Relaxed structures from a DFT study of these cases:
- HfCl4 adsorbed on a full inhibitor layer of butanethiol (bound by BuSH → C4H9S* + ½ H2; 5.6 per nm²) on bare TiN(100)
- the reaction HfCl4 → HfCl3* + Cl* at a full inhibitor layer of butanethiol (bound by BuSH → C4H9S* + ½ H2; 5.6 per nm²) on bare TiN(100)
- the reaction [C4H9S]* + HfCl4 → Cl* + [C4H9S]HfCl3 at a full inhibitor layer of butanethiol (bound by BuSH → C4H9S* + ½ H2; 5.6 per nm²) on bare TiN(100)
- HfCl4 adsorbed on a full inhibitor layer of butanethiol (bound by BuSH → C4H9S* + ½ H2; 5.6 per nm²), less one molecule per cell, on bare TiN(100)
- the reaction [C4H9S]* + HfCl4 → Cl* + [C4H9S]HfCl3 at a full inhibitor layer of butanethiol (bound by BuSH → C4H9S* + ½ H2; 5.6 per nm²), less one molecule per cell, on bare TiN(100)

They can include metastable forms and reference structures, such as a clean host or a free molecule. Learned potentials proposed many of the starting structures, and made any amorphous part.

A slab (C36H81N80S9Ti80), relaxed in r2SCAN+rVV10 with the first 80 atoms held:
286
Lattice="13.3585 0 0 0 13.3585 0 0 0 27.5" pbc="T T F"
N 0 0 6
N 6.679 0 6
Ti 4.676 0.668 6
Ti 11.355 0.668 6
N 2.672 1.336 6
N 9.351 1.336 6
Ti 0.668 2.004 6
Ti 7.347 2.004 6
N 5.343 2.672 6
N 12.023 2.672 6
Ti 3.34 3.34 6
Ti 10.019 3.34 6
N 1.336 4.008 6
N 8.015 4.008 6
Ti 6.011 4.676 6
Ti 12.691 4.676 6
N 4.008 5.343 6
N 10.687 5.343 6
Ti 2.004 6.011 6
Ti 8.683 6.011 6
N 0 6.679 6
N 6.679 6.679 6
Ti 4.676 7.347 6
Ti 11.355 7.347 6
N 2.672 8.015 6
N 9.351 8.015 6
Ti 0.668 8.683 6
Ti 7.347 8.683 6
N 5.343 9.351 6
N 12.023 9.351 6
Ti 3.34 10.019 6
Ti 10.019 10.019 6
N 1.336 10.687 6
N 8.015 10.687 6
Ti 6.011 11.355 6
Ti 12.691 11.355 6
N 4.008 12.023 6
N 10.687 12.023 6
Ti 2.004 12.691 6
Ti 8.683 12.691 6
Ti 0 0 8.112
Ti 6.679 0 8.112
N 4.676 0.668 8.112
N 11.355 0.668 8.112
Ti 2.672 1.336 8.112
Ti 9.351 1.336 8.112
N 0.668 2.004 8.112
N 7.347 2.004 8.112
Ti 5.343 2.672 8.112
Ti 12.023 2.672 8.112
N 3.34 3.34 8.112
N 10.019 3.34 8.112
Ti 1.336 4.008 8.112
Ti 8.015 4.008 8.112
N 6.011 4.676 8.112
N 12.691 4.676 8.112
Ti 4.008 5.343 8.112
Ti 10.687 5.343 8.112
N 2.004 6.011 8.112
N 8.683 6.011 8.112
Ti 0 6.679 8.112
Ti 6.679 6.679 8.112
N 4.676 7.347 8.112
N 11.355 7.347 8.112
Ti 2.672 8.015 8.112
Ti 9.351 8.015 8.112
N 0.668 8.683 8.112
N 7.347 8.683 8.112
Ti 5.343 9.351 8.112
Ti 12.023 9.351 8.112
N 3.34 10.019 8.112
N 10.019 10.019 8.112
Ti 1.336 10.687 8.112
Ti 8.015 10.687 8.112
N 6.011 11.355 8.112
N 12.691 11.355 8.112
Ti 4.008 12.023 8.112
Ti 10.687 12.023 8.112
N 2.004 12.691 8.112
N 8.683 12.691 8.112
Ti 4.695 0.655 10.213
Ti 11.374 0.673 10.219
N 2.678 1.337 10.233
Ti 0.652 1.997 10.209
Ti 7.365 2.023 10.242
Ti 10.024 3.32 10.247
Ti 5.996 4.662 10.244
Ti 12.701 4.686 10.223
N 10.681 5.346 10.24
Ti 1.981 6.005 10.24
Ti 8.665 6.025 10.211
Ti 4.682 7.335 10.241
Ti 11.337 7.372 10.221
Ti 0.679 8.689 10.224
Ti 7.329 8.678 10.236
Ti 3.331 10 10.232
Ti 10.025 10.034 10.221
Ti 12.676 11.344 10.231
Ti 6.028 11.357 10.223
Ti 2.019 12.666 10.203
Ti 8.675 12.699 10.245
N 6.686 0.012 10.268
N 9.362 1.331 10.278
N 5.342 2.666 10.272
N 12.026 2.681 10.261
Ti 3.339 3.362 10.256
N 1.329 4.001 10.274
N 8.016 4.015 10.277
N 3.993 5.346 10.281
N 6.671 6.669 10.273
N 13.343 6.692 10.265
N 2.673 7.998 10.273
N 9.337 8.032 10.261
N 5.336 9.352 10.269
N 12.025 9.35 10.264
N 1.331 10.686 10.263
N 8.02 10.684 10.269
N 4.019 12.004 10.256
N 10.683 12.036 10.268
N 0.012 13.341 10.261
N 4.623 0.62 12.244
N 11.446 0.694 12.249
Ti 2.692 1.335 12.211
N 0.713 1.936 12.241
Ti 10.679 5.348 12.222
N 8.725 6.056 12.24
N 2.079 12.699 12.221
N 7.42 2.039 12.298
N 5.94 4.641 12.309
N 12.652 4.743 12.291
N 1.907 5.981 12.296
N 11.277 7.341 12.28
N 4.725 7.372 12.277
N 0.718 8.71 12.262
N 7.277 8.652 12.295
N 3.274 9.98 12.292
N 10.076 10.059 12.254
N 12.631 11.33 12.298
N 6.072 11.385 12.255
N 8.62 12.668 12.298
Ti 6.668 0.041 12.367
Ti 9.392 1.335 12.387
Ti 5.346 2.666 12.383
Ti 12.065 2.667 12.376
N 3.325 3.327 12.442
N 10.037 3.347 12.421
Ti 1.277 4 12.366
Ti 8.023 4.025 12.39
Ti 3.972 5.335 12.399
Ti 6.692 6.646 12.378
Ti 13.325 6.724 12.366
Ti 2.685 7.982 12.37
Ti 9.328 8.059 12.366
Ti 12.032 9.339 12.374
Ti 5.337 9.367 12.377
Ti 1.333 10.708 12.369
Ti 8.026 10.681 12.373
Ti 4.033 11.979 12.354
Ti 10.684 12.054 12.377
Ti 0.035 13.318 12.365
S 10.282 0.113 14.502
S 6.049 1.466 14.524
S 13.32 2.993 14.538
S 7.667 5.414 14.54
S 3.575 6.696 14.535
S 12.916 8.169 14.543
S 8.924 9.486 14.509
S 4.924 10.785 14.513
S 0.977 12.173 14.489
H 3.892 0.407 14.713
H 12.064 4.993 14.944
H 1.361 5.926 15.122
H 8.074 12.682 15.078
H 10.397 3.22 15.184
H 5.516 4.575 15.223
H 10.712 7.433 15.236
H 6.747 8.673 15.173
H 2.746 9.95 15.152
H 12.151 11.45 15.216
C 4.573 0.906 15.417
H 3.495 2.771 15.427
C 12.308 4.113 15.552
C 8.991 12.896 15.638
C 6.468 4.74 15.737
C 2.309 6.023 15.663
C 11.668 7.6 15.745
C 7.701 8.835 15.688
C 3.696 10.109 15.674
C 13.113 11.616 15.712
C 11.041 3.421 16.045
H 2.628 5.02 15.959
H 8.064 7.855 16.009
H 4.062 9.126 15.983
H 4.893 0.131 16.118
H 6.841 3.763 16.054
H 12.013 6.64 16.131
H 0.098 10.649 16.088
H 9.331 11.95 16.068
H 8.407 1.51 16.231
C 3.852 2.026 16.151
H 1.989 0.971 16.275
H 12.648 0.232 16.414
H 12.93 4.451 16.385
H 11.309 2.44 16.452
H 1.785 7.904 16.541
H 11.079 9.513 16.533
H 7.094 10.716 16.526
H 3.028 11.952 16.544
H 5.914 6.636 16.576
C 8.73 0.58 16.713
H 10.094 5.236 16.735
H 4.555 2.543 16.812
C 12.983 12.635 16.834
C 6.282 5.667 16.928
C 2.153 6.929 16.877
C 11.507 8.575 16.901
C 7.527 9.773 16.873
C 3.509 11.027 16.874
C 2.675 1.483 16.956
H 1.526 3.307 17.024
C 10.266 4.216 17.095
H 9.662 0.806 17.242
H 9.272 3.767 17.198
H 6.79 13.135 17.162
H 3.14 7.101 17.321
H 12.499 8.815 17.304
H 8.513 10.012 17.291
H 4.492 11.304 17.274
H 0.613 12.815 17.27
H 7.254 5.847 17.403
H 4.333 4.948 17.481
H 0.22 6.23 17.507
H 11.04 11.995 17.498
H 9.644 7.77 17.622
H 5.664 8.944 17.554
H 1.699 10.105 17.585
C 7.67 0.132 17.711
H 3.046 0.725 17.657
C 1.923 2.563 17.717
C 1.217 6.364 17.94
C 12.029 12.182 17.931
C 5.308 5.099 17.957
C 10.641 8.001 18.017
C 6.653 9.173 17.968
C 2.684 10.38 17.981
H 6.854 2.095 18.09
H 1.56 5.367 18.236
H 1.077 2.147 18.27
H 5.649 4.106 18.272
H 11.066 7.045 18.343
H 7.077 8.213 18.282
H 3.16 9.439 18.282
H 12.37 11.223 18.337
H 8.043 12.631 18.278
H 2.575 3.076 18.43
H 11.941 4.684 18.418
C 10.945 4.235 18.459
H 11.589 0.815 18.663
C 7.268 1.255 18.656
H 11.062 3.219 18.845
H 4.805 6.988 18.903
H 0.744 8.249 18.91
H 10.113 9.906 18.919
H 6.082 11.051 18.895
H 2.004 12.207 18.936
C 11.917 13.206 19.053
H 8.131 1.627 19.214
H 10.361 4.802 19.188
C 5.152 5.99 19.182
C 1.116 7.256 19.172
C 10.523 8.936 19.213
C 6.508 10.086 19.177
C 2.518 11.28 19.198
H 6.515 0.932 19.377
H 12.885 0.001 19.538
H 2.094 7.385 19.643
H 7.481 10.28 19.638
H 3.49 11.549 19.619
H 6.105 6.111 19.703
H 11.503 9.118 19.662
H 11.205 12.893 19.819
H 4.433 5.573 19.891
H 0.439 6.831 19.916
H 5.861 9.643 19.938
H 9.874 8.518 19.986
H 1.939 10.788 19.982

A slab (C36Cl4H81HfN80S9Ti80), relaxed in r2SCAN+rVV10 with the first 80 atoms held:
291
Lattice="13.3585 0 0 0 13.3585 0 0 0 32.5" pbc="T T F"
N 0 0 6
N 6.679 0 6
Ti 4.676 0.668 6
Ti 11.355 0.668 6
N 2.672 1.336 6
N 9.351 1.336 6
Ti 0.668 2.004 6
Ti 7.347 2.004 6
N 5.343 2.672 6
N 12.023 2.672 6
Ti 3.34 3.34 6
Ti 10.019 3.34 6
N 1.336 4.008 6
N 8.015 4.008 6
Ti 6.011 4.676 6
Ti 12.691 4.676 6
N 4.008 5.343 6
N 10.687 5.343 6
Ti 2.004 6.011 6
Ti 8.683 6.011 6
N 0 6.679 6
N 6.679 6.679 6
Ti 4.676 7.347 6
Ti 11.355 7.347 6
N 2.672 8.015 6
N 9.351 8.015 6
Ti 0.668 8.683 6
Ti 7.347 8.683 6
N 5.343 9.351 6
N 12.023 9.351 6
Ti 3.34 10.019 6
Ti 10.019 10.019 6
N 1.336 10.687 6
N 8.015 10.687 6
Ti 6.011 11.355 6
Ti 12.691 11.355 6
N 4.008 12.023 6
N 10.687 12.023 6
Ti 2.004 12.691 6
Ti 8.683 12.691 6
Ti 0 0 8.112
Ti 6.679 0 8.112
N 4.676 0.668 8.112
N 11.355 0.668 8.112
Ti 2.672 1.336 8.112
Ti 9.351 1.336 8.112
N 0.668 2.004 8.112
N 7.347 2.004 8.112
Ti 5.343 2.672 8.112
Ti 12.023 2.672 8.112
N 3.34 3.34 8.112
N 10.019 3.34 8.112
Ti 1.336 4.008 8.112
Ti 8.015 4.008 8.112
N 6.011 4.676 8.112
N 12.691 4.676 8.112
Ti 4.008 5.343 8.112
Ti 10.687 5.343 8.112
N 2.004 6.011 8.112
N 8.683 6.011 8.112
Ti 0 6.679 8.112
Ti 6.679 6.679 8.112
N 4.676 7.347 8.112
N 11.355 7.347 8.112
Ti 2.672 8.015 8.112
Ti 9.351 8.015 8.112
N 0.668 8.683 8.112
N 7.347 8.683 8.112
Ti 5.343 9.351 8.112
Ti 12.023 9.351 8.112
N 3.34 10.019 8.112
N 10.019 10.019 8.112
Ti 1.336 10.687 8.112
Ti 8.015 10.687 8.112
N 6.011 11.355 8.112
N 12.691 11.355 8.112
Ti 4.008 12.023 8.112
Ti 10.687 12.023 8.112
N 2.004 12.691 8.112
N 8.683 12.691 8.112
Ti 4.673 0.663 10.238
Ti 11.375 0.669 10.228
Ti 7.361 2.01 10.22
Ti 3.333 3.326 10.243
N 1.34 4.009 10.248
Ti 6.011 4.657 10.236
Ti 12.708 4.672 10.234
N 10.686 5.339 10.237
Ti 1.988 6.028 10.211
Ti 8.669 6.024 10.204
Ti 4.673 7.359 10.225
Ti 11.344 7.362 10.213
Ti 0.693 8.688 10.229
Ti 7.32 8.675 10.236
Ti 3.327 10.008 10.229
Ti 10.022 10.029 10.214
Ti 12.679 11.345 10.231
Ti 6.019 11.36 10.22
Ti 2.019 12.69 10.231
Ti 8.674 12.694 10.24
N 6.679 0.008 10.268
N 2.669 1.336 10.257
N 9.364 1.326 10.277
Ti 0.661 2.004 10.262
N 5.344 2.661 10.276
N 12.025 2.675 10.255
Ti 10.02 3.316 10.255
N 8.019 4.012 10.268
N 4.004 5.342 10.257
N 6.668 6.668 10.265
N 13.347 6.688 10.259
N 2.675 8.013 10.257
N 9.335 8.027 10.253
N 12.028 9.345 10.264
N 5.332 9.357 10.281
N 1.33 10.693 10.264
N 8.015 10.679 10.266
N 4.012 12.015 10.272
N 10.682 12.03 10.261
N 0.011 13.348 10.278
N 7.416 2.041 12.241
Ti 10.684 5.344 12.219
N 8.729 6.046 12.233
N 11.261 7.322 12.234
N 10.071 10.045 12.25
N 6.074 11.383 12.23
N 4.638 0.632 12.312
N 11.418 0.679 12.254
Ti 2.655 1.364 12.333
Ti 1.334 4.035 12.31
N 5.95 4.635 12.292
Ti 4.001 5.339 12.267
N 1.975 6.027 12.255
N 4.706 7.342 12.293
N 7.263 8.645 12.288
N 0.722 8.714 12.283
N 3.281 9.996 12.281
N 12.615 11.317 12.277
N 2.059 12.702 12.266
N 8.616 12.659 12.295
Ti 6.687 0.036 12.394
Ti 9.383 1.308 12.374
N 0.668 2.002 12.362
Ti 5.354 2.641 12.373
Ti 12.049 2.687 12.351
N 3.356 3.342 12.356
N 10.017 3.344 12.408
Ti 8.014 4.026 12.379
N 12.687 4.705 12.37
Ti 6.688 6.645 12.369
Ti 13.348 6.697 12.356
Ti 9.322 8.043 12.356
Ti 12.019 9.32 12.354
Ti 5.318 9.363 12.399
Ti 1.332 10.689 12.391
Ti 8.024 10.668 12.366
Ti 4.034 12.018 12.381
Ti 10.677 12.034 12.387
Ti 0.018 13.309 12.364
Ti 2.686 7.997 12.472
S 7.621 5.437 14.506
S 12.81 7.939 14.458
S 8.918 9.407 14.492
S 5.014 10.937 14.499
S 0.889 11.902 14.528
S 10.3 13.306 14.527
S 6.432 1.469 14.556
S 3.468 7.453 14.722
Cl 1.764 4.594 14.8
Cl 2.331 1.451 14.941
H 10.635 6.969 14.924
S 12.084 2.642 15.007
H 6.71 8.652 15.134
H 12.074 11.002 15.106
H 4.548 0.201 15.22
H 5.426 4.673 15.182
H 8.152 12.517 15.323
H 9.77 2.574 15.416
H 10.346 4.247 15.38
H 2.892 10.299 15.417
C 11.578 7.074 15.478
C 7.673 8.757 15.648
C 13.031 11.123 15.63
C 6.391 4.8 15.687
H 11.978 6.074 15.683
C 9.159 12.588 15.747
C 5.365 0.653 15.779
C 10.539 3.254 15.793
C 3.884 10.462 15.841
H 1.417 6.941 15.874
H 8.002 7.755 15.924
H 0.041 10.121 15.863
H 9.507 11.57 15.931
H 6.733 3.807 15.988
H 1.85 8.626 16.044
C 2.249 7.61 16.079
Hf 0.793 2.893 16.222
H 4.253 9.503 16.206
H 5.962 13.181 16.164
H 10.951 8.825 16.54
H 4.657 2.526 16.628
H 5.708 6.617 16.613
H 7.093 10.602 16.582
H 3.309 12.382 16.632
H 12.411 12.906 16.654
C 11.356 7.836 16.777
H 8.656 0.995 16.863
C 4.823 1.489 16.94
C 6.269 5.72 16.892
C 7.548 9.649 16.874
C 12.876 11.944 16.897
C 9.179 0.048 17.032
C 3.817 11.474 16.973
H 3.836 1.092 17.195
H 7.268 6.054 17.19
H 8.551 9.883 17.247
H 10.219 0.298 17.272
C 10.558 3.288 17.307
H 9.46 6.946 17.266
H 12.327 7.998 17.258
H 4.829 11.762 17.277
H 0.51 12.18 17.29
H 8.9 4.649 17.357
H 3.077 6.256 17.527
C 2.815 7.317 17.457
H 8.445 2.974 17.557
H 3.741 7.879 17.621
H 5.753 8.724 17.612
H 11.056 11.04 17.612
H 10.831 2.307 17.707
H 11.319 3.99 17.653
Cl 0.447 4.666 17.747
C 10.431 7.112 17.746
C 9.196 3.715 17.845
H 4.598 4.736 17.827
H 2.057 10.658 17.885
Cl 0.993 1.416 18.049
H 6.606 1.995 18.045
H 10.844 6.121 17.957
C 6.744 8.997 17.991
C 12.074 11.226 17.974
H 7.534 12.401 17.985
C 5.626 5.022 18.079
C 5.675 1.439 18.2
H 12.514 10.239 18.156
C 3.083 10.906 18.181
C 8.565 12.678 18.221
H 6.164 4.087 18.258
H 7.227 8.056 18.27
H 5.973 0.4 18.376
H 0.878 7.117 18.362
H 9.098 11.735 18.376
C 1.802 7.67 18.546
H 1.544 8.729 18.466
H 3.555 9.964 18.478
H 9.846 8.878 18.865
C 10.246 7.878 19.049
H 6.084 10.807 18.997
H 2.564 12.797 19.103
H 11.672 13.03 19.106
H 5.111 6.801 19.213
C 6.596 9.87 19.229
H 4.526 2.944 19.277
C 5.642 5.858 19.35
C 12.039 12.015 19.275
H 8.082 1.083 19.395
C 4.937 1.945 19.432
C 9.205 3.896 19.356
C 3.061 11.861 19.364
C 8.604 0.132 19.508
H 9.88 4.704 19.649
H 6.669 6.097 19.64
H 11.201 7.997 19.568
H 4.099 1.287 19.669
H 8.209 4.138 19.734
H 9.56 7.363 19.725
H 7.572 10.123 19.652
H 4.077 12.102 19.688
H 13.042 12.106 19.698
H 9.633 0.352 19.799
H 9.541 2.987 19.859
C 2.305 7.368 19.949
H 6.019 9.36 20.004
H 11.397 11.542 20.021
H 2.55 6.308 20.056
H 5.174 5.329 20.183
H 3.208 7.942 20.177
H 2.535 11.427 20.218
H 5.592 1.983 20.305
H 8.135 12.949 20.332
H 1.556 7.616 20.702

A slab (C36H81N80S9Ti80), relaxed in r2SCAN+rVV10 with the first 80 atoms held:
286
Lattice="13.3585 0 0 0 13.3585 0 0 0 27.5" pbc="T T F"
N 0 0 6
N 6.679 0 6
Ti 4.676 0.668 6
Ti 11.355 0.668 6
N 2.672 1.336 6
N 9.351 1.336 6
Ti 0.668 2.004 6
Ti 7.347 2.004 6
N 5.343 2.672 6
N 12.023 2.672 6
Ti 3.34 3.34 6
Ti 10.019 3.34 6
N 1.336 4.008 6
N 8.015 4.008 6
Ti 6.011 4.676 6
Ti 12.691 4.676 6
N 4.008 5.343 6
N 10.687 5.343 6
Ti 2.004 6.011 6
Ti 8.683 6.011 6
N 0 6.679 6
N 6.679 6.679 6
Ti 4.676 7.347 6
Ti 11.355 7.347 6
N 2.672 8.015 6
N 9.351 8.015 6
Ti 0.668 8.683 6
Ti 7.347 8.683 6
N 5.343 9.351 6
N 12.023 9.351 6
Ti 3.34 10.019 6
Ti 10.019 10.019 6
N 1.336 10.687 6
N 8.015 10.687 6
Ti 6.011 11.355 6
Ti 12.691 11.355 6
N 4.008 12.023 6
N 10.687 12.023 6
Ti 2.004 12.691 6
Ti 8.683 12.691 6
Ti 0 0 8.112
Ti 6.679 0 8.112
N 4.676 0.668 8.112
N 11.355 0.668 8.112
Ti 2.672 1.336 8.112
Ti 9.351 1.336 8.112
N 0.668 2.004 8.112
N 7.347 2.004 8.112
Ti 5.343 2.672 8.112
Ti 12.023 2.672 8.112
N 3.34 3.34 8.112
N 10.019 3.34 8.112
Ti 1.336 4.008 8.112
Ti 8.015 4.008 8.112
N 6.011 4.676 8.112
N 12.691 4.676 8.112
Ti 4.008 5.343 8.112
Ti 10.687 5.343 8.112
N 2.004 6.011 8.112
N 8.683 6.011 8.112
Ti 0 6.679 8.112
Ti 6.679 6.679 8.112
N 4.676 7.347 8.112
N 11.355 7.347 8.112
Ti 2.672 8.015 8.112
Ti 9.351 8.015 8.112
N 0.668 8.683 8.112
N 7.347 8.683 8.112
Ti 5.343 9.351 8.112
Ti 12.023 9.351 8.112
N 3.34 10.019 8.112
N 10.019 10.019 8.112
Ti 1.336 10.687 8.112
Ti 8.015 10.687 8.112
N 6.011 11.355 8.112
N 12.691 11.355 8.112
Ti 4.008 12.023 8.112
Ti 10.687 12.023 8.112
N 2.004 12.691 8.112
N 8.683 12.691 8.112
Ti 4.69 0.655 10.213
Ti 11.372 0.676 10.223
N 2.67 1.337 10.236
Ti 0.636 1.995 10.216
Ti 7.36 2.022 10.242
Ti 10.032 3.314 10.246
Ti 5.998 4.661 10.239
Ti 12.689 4.677 10.22
N 10.682 5.344 10.24
Ti 1.987 6.018 10.23
Ti 8.67 6.02 10.209
Ti 4.684 7.337 10.234
Ti 11.34 7.369 10.222
Ti 0.678 8.692 10.223
Ti 7.33 8.678 10.234
Ti 3.33 9.998 10.231
Ti 10.025 10.032 10.221
Ti 6.024 11.357 10.223
Ti 12.676 11.35 10.234
Ti 2.015 12.67 10.209
Ti 8.675 12.699 10.244
N 6.683 0.011 10.269
N 9.358 1.33 10.278
N 5.344 2.665 10.27
N 12.023 2.678 10.253
Ti 3.35 3.354 10.25
N 1.334 4.003 10.254
N 8.019 4.012 10.275
N 3.996 5.345 10.278
N 6.675 6.667 10.272
N 13.345 6.689 10.265
N 2.675 8.001 10.269
N 9.338 8.03 10.261
N 5.336 9.353 10.268
N 12.026 9.351 10.262
N 1.33 10.688 10.265
N 8.018 10.683 10.268
N 4.015 12.004 10.259
N 10.682 12.036 10.272
N 0.011 13.345 10.272
N 4.616 0.619 12.238
N 11.432 0.688 12.243
Ti 2.682 1.336 12.216
Ti 10.682 5.343 12.225
N 8.727 6.054 12.232
N 2.071 12.704 12.238
N 0.701 1.977 12.313
N 7.416 2.036 12.305
Ti 1.308 4.01 12.269
N 5.946 4.641 12.309
N 12.674 4.723 12.308
N 1.919 5.984 12.289
N 11.278 7.332 12.276
N 4.73 7.366 12.267
N 7.276 8.65 12.289
N 0.725 8.704 12.257
N 3.274 9.979 12.287
N 10.075 10.057 12.254
N 12.626 11.329 12.296
N 6.067 11.384 12.263
N 8.615 12.665 12.294
Ti 6.661 0.04 12.368
Ti 9.385 1.329 12.39
Ti 5.341 2.667 12.384
Ti 12.069 2.669 12.449
N 3.328 3.331 12.433
N 10.032 3.343 12.41
Ti 8.025 4.019 12.394
Ti 3.982 5.337 12.391
Ti 6.695 6.641 12.367
Ti 13.327 6.711 12.359
Ti 2.688 7.973 12.376
Ti 9.331 8.057 12.367
Ti 12.037 9.335 12.374
Ti 5.336 9.367 12.38
Ti 1.332 10.709 12.376
Ti 8.017 10.679 12.37
Ti 4.029 11.978 12.357
Ti 10.677 12.053 12.383
Ti 0.029 13.325 12.381
S 10.229 0.108 14.522
S 6.001 1.467 14.529
S 7.757 5.371 14.532
S 3.611 6.732 14.534
S 12.897 8.177 14.514
S 8.905 9.482 14.499
S 4.903 10.755 14.527
S 0.933 12.115 14.508
H 3.858 0.371 14.691
S 12.733 2.761 14.747
H 8.024 12.603 14.986
H 2.728 9.86 15.081
H 12.102 11.294 15.097
H 10.4 3.17 15.157
H 6.779 8.556 15.187
H 10.866 7.063 15.258
C 4.512 0.9 15.4
H 3.384 2.741 15.354
H 11.359 4.63 15.436
H 1.768 5.391 15.406
H 5.683 4.537 15.455
C 11.323 3.545 15.607
C 3.663 10.012 15.633
C 13.042 11.441 15.643
C 8.912 12.825 15.589
C 11.563 7.79 15.691
C 7.729 8.768 15.69
C 6.705 4.643 15.832
C 2.34 6.257 15.759
H 1.646 7.1 15.819
H 11.003 8.721 15.811
H 4.041 9.021 15.899
H 0.038 10.451 15.944
H 7.086 3.637 16.024
H 8.154 7.81 16.001
H 9.262 11.873 15.994
H 4.83 0.146 16.125
C 3.745 2.014 16.096
H 1.897 0.922 16.208
H 8.209 1.377 16.248
H 7.066 10.619 16.544
H 12.411 13.293 16.53
H 2.924 11.781 16.606
C 8.559 0.443 16.699
H 4.421 2.565 16.761
C 2.57 1.452 16.891
H 1.401 3.265 16.938
C 7.521 9.686 16.885
C 3.42 10.844 16.881
C 12.822 12.331 16.854
H 12.451 6.302 16.988
H 6.134 6.385 16.95
C 12.084 7.334 17.043
H 6.695 12.782 16.991
C 11.327 3.231 17.094
H 3.493 5.035 17.112
C 6.747 5.49 17.096
C 2.966 5.995 17.124
H 11.403 2.145 17.22
H 9.455 0.683 17.282
H 9.191 3.33 17.283
H 7.774 5.84 17.258
H 3.728 6.76 17.321
H 12.945 7.952 17.323
H 8.497 9.945 17.317
H 4.382 11.112 17.334
H 0.426 12.543 17.333
H 10.943 11.414 17.357
H 5.672 8.799 17.538
H 1.615 9.817 17.452
H 2.948 0.703 17.599
C 1.798 2.526 17.638
H 12.22 3.66 17.566
C 7.477 13.236 17.612
H 10.008 4.828 17.667
C 10.071 3.742 17.789
H 10.116 6.915 17.82
H 6.365 1.701 17.914
C 2.576 10.089 17.905
C 11.887 11.664 17.858
C 6.652 9.048 17.964
H 1.176 5.259 18.08
C 11.015 7.464 18.124
H 3.073 9.142 18.15
H 0.948 2.101 18.179
H 5.28 4.352 18.201
H 1.419 6.987 18.228
H 10.713 8.516 18.193
H 12.323 10.707 18.174
H 7.897 12.42 18.21
C 6.299 4.73 18.338
C 1.94 6.024 18.253
H 7.101 8.098 18.269
H 2.436 3.042 18.36
C 6.855 0.93 18.514
H 6.937 3.848 18.458
H 11.2 0.14 18.781
H 6.018 10.894 18.921
H 1.834 11.832 18.962
H 7.611 1.422 19.133
C 11.618 12.533 19.078
H 6.105 0.499 19.183
C 6.475 9.937 19.187
C 2.347 10.892 19.178
C 10.031 3.377 19.266
H 10.027 2.292 19.398
H 11.811 5.925 19.424
H 5.725 6.463 19.511
C 11.499 6.971 19.48
C 6.369 5.584 19.596
C 2.572 5.831 19.624
H 12.54 12.73 19.63
H 3.125 4.889 19.679
H 7.44 10.154 19.654
H 3.298 11.139 19.657
H 9.141 3.776 19.758
H 10.907 3.766 19.792
H 7.39 5.939 19.767
H 3.278 6.637 19.842
H 12.36 7.553 19.819
H 10.911 12.06 19.763
H 5.841 9.461 19.938
H 1.743 10.341 19.901
H 10.72 7.049 20.241
H 1.819 5.823 20.414
H 6.057 5.026 20.481
